Relaxed surfaces of Zn2SiO4 (Pnma)

Miller indices refer to the conventional cell with roughly a = 10.3 Å, b = 6.7 Å, c = 5.1 Å. A slab's termination, or an adsorbate's site, needn't be the most stable one. Unless it was free, the lattice is the bulk crystal's, which may come from another functional.

A (210) slab with H2O added as an adsorbate (2 H, 65 O, 16 Si and 32 Zn atoms), relaxed in r2SCAN with the first 40 atoms held:
115
Lattice="10.1274 0 0 0 16.8197 0 0 0 21.0279" pbc="T T F"
O 3.908 7.449 5.674
O 8.965 7.447 5.678
O 3.691 15.861 5.683
O 8.755 15.859 5.684
Zn 4.305 0.703 6.144
Zn 9.359 0.705 6.146
Zn 3.291 9.109 6.143
Zn 8.357 9.11 6.146
O 1.024 1.159 6.176
O 6.094 1.163 6.176
O 1.498 9.558 6.181
O 6.565 9.564 6.18
O 3.714 4.965 6.699
O 8.771 4.963 6.703
O 3.878 13.374 6.7
O 8.945 13.373 6.701
Si 4.251 6.518 6.905
Si 9.311 6.515 6.908
Si 3.342 14.927 6.91
Si 8.405 14.925 6.911
Zn 1.862 4.896 6.976
Zn 6.918 4.892 6.979
Zn 0.671 13.307 6.97
Zn 5.729 13.304 6.977
O 0.788 6.397 7.235
O 5.855 6.402 7.236
O 1.738 14.812 7.238
O 6.802 14.808 7.237
O 3.301 1.972 7.262
O 8.366 1.976 7.267
O 4.289 10.385 7.258
O 9.352 10.381 7.265
Si 1.682 1.829 7.455
Si 6.747 1.83 7.459
Si 0.844 10.238 7.458
Si 5.907 10.238 7.456
O 6.157 3.348 7.735
O 1.098 3.351 7.727
O 1.432 11.759 7.719
O 6.496 11.759 7.726
Zn 4.232 3.505 7.979
Zn 9.302 3.51 7.977
Zn 3.356 11.925 7.973
Zn 8.418 11.919 7.961
O 3.56 7.044 8.319
O 8.622 7.067 8.311
O 4.043 15.471 8.297
O 9.101 15.471 8.315
Zn 1.681 7.531 8.575
Zn 6.74 7.531 8.58
Zn 5.917 15.935 8.588
Zn 0.856 15.951 8.571
O 1.294 0.993 8.819
O 6.354 0.991 8.831
O 1.228 9.405 8.832
O 6.287 9.405 8.83
O 3.797 4.218 9.737
O 8.818 4.286 9.697
O 3.802 12.714 9.701
O 8.91 12.678 9.686
Zn 3.372 14.612 9.942
Zn 4.196 6.11 9.97
Zn 9.26 6.153 9.955
Zn 8.512 14.557 9.967
O 1.01 6.63 10.213
O 6.072 6.623 10.216
O 1.471 14.991 10.215
O 6.629 14.995 10.217
Zn 5.852 1.735 10.57
Zn 0.919 1.766 10.567
Zn 1.679 10.183 10.558
Zn 6.733 10.179 10.562
O 9.093 1.933 10.792
O 3.595 10.365 10.833
O 8.646 10.357 10.871
O 3.971 1.901 11.02
Si 3.403 3.441 11.149
Si 8.457 3.433 11.064
Si 4.192 11.888 11.073
Si 9.244 11.876 11.084
O 4.331 15.808 11.121
O 1.777 3.326 11.314
O 6.839 3.263 11.263
O 3.297 7.29 11.274
O 8.36 7.306 11.272
O 0.733 11.709 11.306
O 5.811 11.731 11.264
O 9.368 15.665 11.362
Zn 8.327 0.394 11.53
Zn 4.361 8.795 11.538
Si 1.696 7.177 11.616
Si 6.76 7.174 11.618
Zn 9.434 8.796 11.57
Si 0.859 15.612 11.616
Si 5.884 15.597 11.558
O 1.397 0.322 11.816
O 6.481 0.295 11.822
O 1.16 8.732 11.826
O 6.21 8.724 11.828
Zn 3.326 0.387 12.032
O 9.087 4.128 12.345
O 3.548 12.592 12.346
O 8.587 12.633 12.319
Zn 1.733 12.991 12.339
O 4.052 4.218 12.374
Zn 0.75 4.587 12.395
Zn 5.877 4.558 12.373
Zn 6.78 13.038 12.358
O 6.049 14.665 12.843
O 6.443 6.24 12.851
O 1.341 6.261 12.854
O 1.316 14.722 12.871
H 2.674 15.583 13.687
H 4.229 15.589 13.766
O 3.456 16.184 13.804

A (210) slab with H2O added as an adsorbate (2 H, 65 O, 16 Si and 32 Zn atoms), relaxed in r2SCAN with the first 40 atoms held:
115
Lattice="10.1274 0 0 0 16.8197 0 0 0 21.0279" pbc="T T F"
O 3.908 7.449 5.674
O 8.965 7.447 5.678
O 3.691 15.861 5.683
O 8.755 15.859 5.684
Zn 4.305 0.703 6.144
Zn 9.359 0.705 6.146
Zn 3.291 9.109 6.143
Zn 8.357 9.11 6.146
O 1.024 1.159 6.176
O 6.094 1.163 6.176
O 1.498 9.558 6.181
O 6.565 9.564 6.18
O 3.714 4.965 6.699
O 8.771 4.963 6.703
O 3.878 13.374 6.7
O 8.945 13.373 6.701
Si 4.251 6.518 6.905
Si 9.311 6.515 6.908
Si 3.342 14.927 6.91
Si 8.405 14.925 6.911
Zn 1.862 4.896 6.976
Zn 6.918 4.892 6.979
Zn 0.671 13.307 6.97
Zn 5.729 13.304 6.977
O 0.788 6.397 7.235
O 5.855 6.402 7.236
O 1.738 14.812 7.238
O 6.802 14.808 7.237
O 3.301 1.972 7.262
O 8.366 1.976 7.267
O 4.289 10.385 7.258
O 9.352 10.381 7.265
Si 1.682 1.829 7.455
Si 6.747 1.83 7.459
Si 0.844 10.238 7.458
Si 5.907 10.238 7.456
O 6.157 3.348 7.735
O 1.098 3.351 7.727
O 1.432 11.759 7.719
O 6.496 11.759 7.726
Zn 4.232 3.505 7.978
Zn 9.302 3.51 7.976
Zn 3.356 11.925 7.973
Zn 8.418 11.92 7.962
O 3.56 7.043 8.319
O 8.623 7.066 8.311
O 4.042 15.472 8.298
O 9.099 15.471 8.316
Zn 1.682 7.53 8.574
Zn 6.741 7.531 8.58
Zn 5.916 15.935 8.587
Zn 0.855 15.95 8.57
O 1.293 0.992 8.818
O 6.355 0.991 8.831
O 1.228 9.404 8.831
O 6.287 9.404 8.83
O 3.8 4.218 9.737
O 8.82 4.284 9.698
O 3.8 12.714 9.703
O 8.905 12.678 9.689
Zn 3.37 14.613 9.943
Zn 4.199 6.11 9.968
Zn 9.263 6.152 9.954
Zn 8.504 14.558 9.965
O 1.013 6.628 10.212
O 6.075 6.622 10.216
O 1.467 14.989 10.213
O 6.623 14.998 10.216
Zn 5.852 1.733 10.571
Zn 0.915 1.768 10.563
Zn 1.682 10.181 10.557
Zn 6.735 10.179 10.561
O 9.088 1.93 10.79
O 3.6 10.362 10.828
O 8.651 10.353 10.864
O 3.97 1.899 11.018
Si 3.403 3.44 11.147
Si 8.456 3.431 11.063
Si 4.193 11.885 11.072
Si 9.246 11.873 11.082
O 4.324 15.798 11.137
O 1.777 3.325 11.31
O 6.838 3.263 11.262
O 3.3 7.287 11.275
O 8.364 7.302 11.274
O 0.736 11.709 11.299
O 5.813 11.73 11.263
O 9.363 15.659 11.364
Zn 8.324 0.39 11.528
Zn 4.364 8.793 11.535
Si 1.699 7.175 11.616
Si 6.763 7.172 11.617
Zn 9.437 8.793 11.565
Si 0.856 15.613 11.612
Si 5.882 15.592 11.564
O 1.39 0.323 11.811
O 6.478 0.293 11.824
O 1.163 8.73 11.825
O 6.214 8.722 11.827
Zn 3.321 0.387 12.029
O 9.087 4.123 12.346
O 3.547 12.584 12.347
O 8.594 12.62 12.325
Zn 1.735 12.991 12.333
O 4.05 4.212 12.375
Zn 0.75 4.585 12.393
Zn 5.874 4.557 12.373
Zn 6.788 13.031 12.361
O 6.064 14.659 12.844
O 6.444 6.237 12.85
O 1.342 6.258 12.853
O 1.321 14.725 12.868
H 2.646 15.591 13.668
H 4.193 15.639 13.833
O 3.408 16.213 13.814

A (210) slab with NH3 added as an adsorbate (3 H, 1 N, 64 O, 16 Si and 32 Zn atoms), relaxed in r2SCAN with the first 40 atoms held:
116
Lattice="10.1274 0 0 0 16.8197 0 0 0 21.0279" pbc="T T F"
O 3.908 7.449 5.674
O 8.965 7.447 5.678
O 3.691 15.861 5.683
O 8.755 15.859 5.684
Zn 4.305 0.703 6.144
Zn 9.359 0.705 6.146
Zn 3.291 9.109 6.143
Zn 8.357 9.11 6.146
O 1.024 1.159 6.176
O 6.094 1.163 6.176
O 1.498 9.558 6.181
O 6.565 9.564 6.18
O 3.714 4.965 6.699
O 8.771 4.963 6.703
O 3.878 13.374 6.7
O 8.945 13.373 6.701
Si 4.251 6.518 6.905
Si 9.311 6.515 6.908
Si 3.342 14.927 6.91
Si 8.405 14.925 6.911
Zn 1.862 4.896 6.976
Zn 6.918 4.892 6.979
Zn 0.671 13.307 6.97
Zn 5.729 13.304 6.977
O 0.788 6.397 7.235
O 5.855 6.402 7.236
O 1.738 14.812 7.238
O 6.802 14.808 7.237
O 3.301 1.972 7.262
O 8.366 1.976 7.267
O 4.289 10.385 7.258
O 9.352 10.381 7.265
Si 1.682 1.829 7.455
Si 6.747 1.83 7.459
Si 0.844 10.238 7.458
Si 5.907 10.238 7.456
O 6.157 3.348 7.735
O 1.098 3.351 7.727
O 1.432 11.759 7.719
O 6.496 11.759 7.726
Zn 4.231 3.505 7.979
Zn 9.303 3.508 7.974
Zn 3.357 11.927 7.977
Zn 8.419 11.921 7.963
O 3.561 7.044 8.319
O 8.624 7.067 8.312
O 4.041 15.472 8.301
O 9.097 15.471 8.316
Zn 1.682 7.531 8.572
Zn 6.742 7.532 8.576
Zn 0.854 15.947 8.574
Zn 5.914 15.935 8.584
O 1.291 0.991 8.816
O 6.357 0.989 8.83
O 1.226 9.402 8.83
O 6.286 9.403 8.829
O 3.806 4.22 9.743
O 8.822 4.284 9.697
O 3.8 12.719 9.707
O 8.896 12.678 9.694
Zn 4.203 6.11 9.963
Zn 9.264 6.15 9.952
Zn 3.37 14.621 9.953
Zn 8.496 14.558 9.965
O 1.016 6.626 10.212
O 6.08 6.619 10.212
O 1.467 14.989 10.211
O 6.608 15 10.215
Zn 5.839 1.727 10.565
Zn 0.92 1.751 10.566
Zn 1.689 10.182 10.553
Zn 6.745 10.177 10.557
O 9.089 1.926 10.783
O 8.661 10.343 10.849
O 3.611 10.352 10.798
O 3.95 1.88 10.98
Si 3.401 3.424 11.141
Si 8.454 3.424 11.057
Si 4.196 11.876 11.066
Si 9.253 11.865 11.079
O 4.307 15.77 11.191
O 1.774 3.322 11.304
O 6.835 3.256 11.251
O 3.308 7.276 11.28
O 8.368 7.294 11.281
O 0.744 11.708 11.288
O 5.817 11.725 11.255
O 9.36 15.663 11.351
Zn 8.311 0.385 11.503
Zn 4.37 8.788 11.516
Si 1.704 7.171 11.615
Si 6.766 7.169 11.616
Zn 9.447 8.787 11.553
Si 0.854 15.605 11.615
Si 5.878 15.585 11.575
O 1.392 0.315 11.815
O 6.466 0.293 11.822
O 1.173 8.727 11.824
O 6.218 8.719 11.825
Zn 3.333 0.403 12.078
O 9.081 4.115 12.345
O 8.6 12.59 12.334
Zn 1.745 12.994 12.334
O 4.057 4.16 12.388
Zn 0.742 4.586 12.371
Zn 5.873 4.552 12.354
O 3.547 12.542 12.356
Zn 6.797 13.019 12.351
O 6.435 6.231 12.844
O 1.344 6.251 12.85
O 1.29 14.706 12.866
O 6.121 14.661 12.852
H 2.741 15.774 13.932
N 3.522 16.439 13.939
H 4.378 15.889 14.006
H 3.448 0.204 14.762

A (210) slab (64 O, 16 Si and 32 Zn atoms), relaxed in r2SCAN with the first 40 atoms held:
112
Lattice="10.1274 0 0 0 16.8197 0 0 0 21.0279" pbc="T T F"
O 3.908 7.449 5.674
O 8.965 7.447 5.678
O 3.691 15.861 5.683
O 8.755 15.859 5.684
Zn 4.305 0.703 6.144
Zn 9.359 0.705 6.146
Zn 3.291 9.109 6.143
Zn 8.357 9.11 6.146
O 1.024 1.159 6.176
O 6.094 1.163 6.176
O 1.498 9.558 6.181
O 6.565 9.564 6.18
O 3.714 4.965 6.699
O 8.771 4.963 6.703
O 3.878 13.374 6.7
O 8.945 13.373 6.701
Si 4.251 6.518 6.905
Si 9.311 6.515 6.908
Si 3.342 14.927 6.91
Si 8.405 14.925 6.911
Zn 1.862 4.896 6.976
Zn 6.918 4.892 6.979
Zn 0.671 13.307 6.97
Zn 5.729 13.304 6.977
O 0.788 6.397 7.235
O 5.855 6.402 7.236
O 1.738 14.812 7.238
O 6.802 14.808 7.237
O 3.301 1.972 7.262
O 8.366 1.976 7.267
O 4.289 10.385 7.258
O 9.352 10.381 7.265
Si 1.682 1.829 7.455
Si 6.747 1.83 7.459
Si 0.844 10.238 7.458
Si 5.907 10.238 7.456
O 6.157 3.348 7.735
O 1.098 3.351 7.727
O 1.432 11.759 7.719
O 6.496 11.759 7.726
Zn 4.232 3.508 7.973
Zn 9.302 3.511 7.974
Zn 3.354 11.918 7.971
Zn 8.42 11.919 7.972
O 3.563 7.062 8.31
O 8.629 7.062 8.315
O 4.028 15.468 8.318
O 9.089 15.469 8.318
Zn 1.682 7.533 8.57
Zn 6.749 7.535 8.573
Zn 0.841 15.942 8.574
Zn 5.908 15.938 8.576
O 1.295 0.99 8.823
O 6.361 0.986 8.825
O 1.231 9.402 8.828
O 6.289 9.401 8.826
O 3.761 4.279 9.702
O 8.828 4.277 9.704
O 3.827 12.685 9.701
O 8.891 12.685 9.702
Zn 4.215 6.147 9.95
Zn 9.28 6.146 9.953
Zn 3.374 14.554 9.956
Zn 8.439 14.553 9.957
O 1.033 6.618 10.208
O 6.096 6.618 10.209
O 1.494 15.027 10.212
O 6.558 15.025 10.214
Zn 0.823 1.756 10.554
Zn 5.887 1.756 10.554
Zn 1.703 10.166 10.558
Zn 6.766 10.166 10.555
O 3.963 1.915 10.793
O 9.026 1.914 10.796
O 3.627 10.325 10.799
O 8.69 10.325 10.799
Si 3.376 3.436 11.069
Si 8.44 3.436 11.07
Si 4.213 11.846 11.069
Si 9.277 11.846 11.071
O 1.757 3.291 11.262
O 6.821 3.292 11.261
O 3.322 7.275 11.291
O 8.385 7.274 11.293
O 0.769 11.702 11.264
O 5.833 11.703 11.262
O 4.269 15.684 11.295
O 9.333 15.685 11.296
Zn 3.2 0.372 11.55
Zn 8.263 0.371 11.552
Si 1.717 7.159 11.616
Si 6.78 7.159 11.617
Zn 4.391 8.78 11.552
Zn 9.454 8.78 11.553
Si 0.81 15.57 11.62
Si 5.873 15.569 11.621
O 1.348 0.303 11.827
O 6.41 0.303 11.828
O 1.179 8.711 11.828
O 6.243 8.712 11.827
O 4.033 4.103 12.35
O 3.557 12.518 12.348
O 8.62 12.517 12.35
O 9.096 4.103 12.352
Zn 0.76 4.561 12.383
Zn 5.823 4.562 12.382
Zn 1.765 12.973 12.383
Zn 6.829 12.973 12.383
O 1.367 6.225 12.843
O 6.429 6.226 12.844
O 1.161 14.638 12.847
O 6.224 14.637 12.849
